Relaxed crystal structures

FeWO4 (P2/c), relaxed in r2SCAN:
{"group": "P2/c", "cell": {"a": 4.674, "b": 5.707, "c": 4.941, "beta": 89.32}, "sites": [["Fe", "2e", 0, 0.1635, 0.25], ["W", "2f", 0.5, 0.6792, 0.25], ["O", "4g", 0.2447, 0.1245, 0.6014], ["O", "4g", 0.2816, 0.3926, 0.0697]]}

FeWO4 (P2/c), relaxed in r2SCAN+U:
{"group": "P2/c", "cell": {"a": 4.763, "b": 5.686, "c": 4.995, "beta": 90.15}, "sites": [["Fe", "2e", 0, 0.1719, 0.25], ["W", "2f", 0.5, 0.6799, 0.25], ["O", "4g", 0.2456, 0.1247, 0.607], ["O", "4g", 0.2888, 0.3911, 0.0652]]}

PtVO4 (I41md), relaxed in r2SCAN:
{"group": "I4_1md", "cell": {"a": 6.37, "c": 6.118}, "sites": [["Pt", "4a", 0, 0, 0], ["V", "4a", 0, 0, 0.4966], ["O", "8b", 0, 0.3026, 0.5043], ["O", "8b", 0, 0.3102, 0.9894]]}

NiTeO4 (P21/c), relaxed in r2SCAN:
{"group": "P2_1/c", "cell": {"a": 5.527, "b": 4.648, "c": 5.575, "beta": 113.53}, "sites": [["Ni", "2a", 0, 0, 0], ["Te", "2d", 0.5, 0, 0.5], ["O", "4e", 0.1725, 0.1854, 0.3587], ["O", "4e", 0.3493, 0.7175, 0.669]]}

SnVO4 (Cmmm), relaxed in r2SCAN:
{"group": "Cmmm", "cell": {"a": 6.476, "b": 6.521, "c": 3.104}, "sites": [["Sn", "2a", 0, 0, 0], ["V", "2c", 0.5, 0, 0.5], ["O", "4h", 0.2082, 0, 0.5], ["O", "4i", 0, 0.314, 0]]}

SnVO4 (Cmmm), relaxed in r2SCAN+U:
{"group": "Cmmm", "cell": {"a": 6.476, "b": 6.521, "c": 3.107}, "sites": [["Sn", "2a", 0, 0, 0], ["V", "2c", 0.5, 0, 0.5], ["O", "4h", 0.208, 0, 0.5], ["O", "4i", 0, 0.3138, 0]]}

PtTiO4 (I41md), relaxed in r2SCAN:
{"group": "I4_1md", "cell": {"a": 6.497, "c": 6.086}, "sites": [["Pt", "4a", 0, 0, 0], ["Ti", "4a", 0, 0, 0.4932], ["O", "8b", 0, 0.3052, 0.5048], ["O", "8b", 0, 0.3063, 0.9893]]}

PtVO4 (Cmmm), relaxed in r2SCAN:
{"group": "Cmmm", "cell": {"a": 6.372, "b": 6.38, "c": 3.053}, "sites": [["Pt", "2a", 0, 0, 0], ["V", "2c", 0.5, 0, 0.5], ["O", "4h", 0.2007, 0, 0.5], ["O", "4i", 0, 0.3128, 0]]}

PtVO4 (I41md), relaxed in r2SCAN+U:
{"group": "I4_1md", "cell": {"a": 6.367, "c": 6.132}, "sites": [["Pt", "4a", 0, 0, 0], ["V", "4a", 0, 0, 0.4966], ["O", "8b", 0, 0.3024, 0.5035], ["O", "8b", 0, 0.3101, 0.99]]}

PtVO4 (Cmmm), relaxed in r2SCAN+U:
{"group": "Cmmm", "cell": {"a": 6.37, "b": 6.375, "c": 3.06}, "sites": [["Pt", "2a", 0, 0, 0], ["V", "2c", 0.5, 0, 0.5], ["O", "4h", 0.2002, 0, 0.5], ["O", "4i", 0, 0.3123, 0]]}
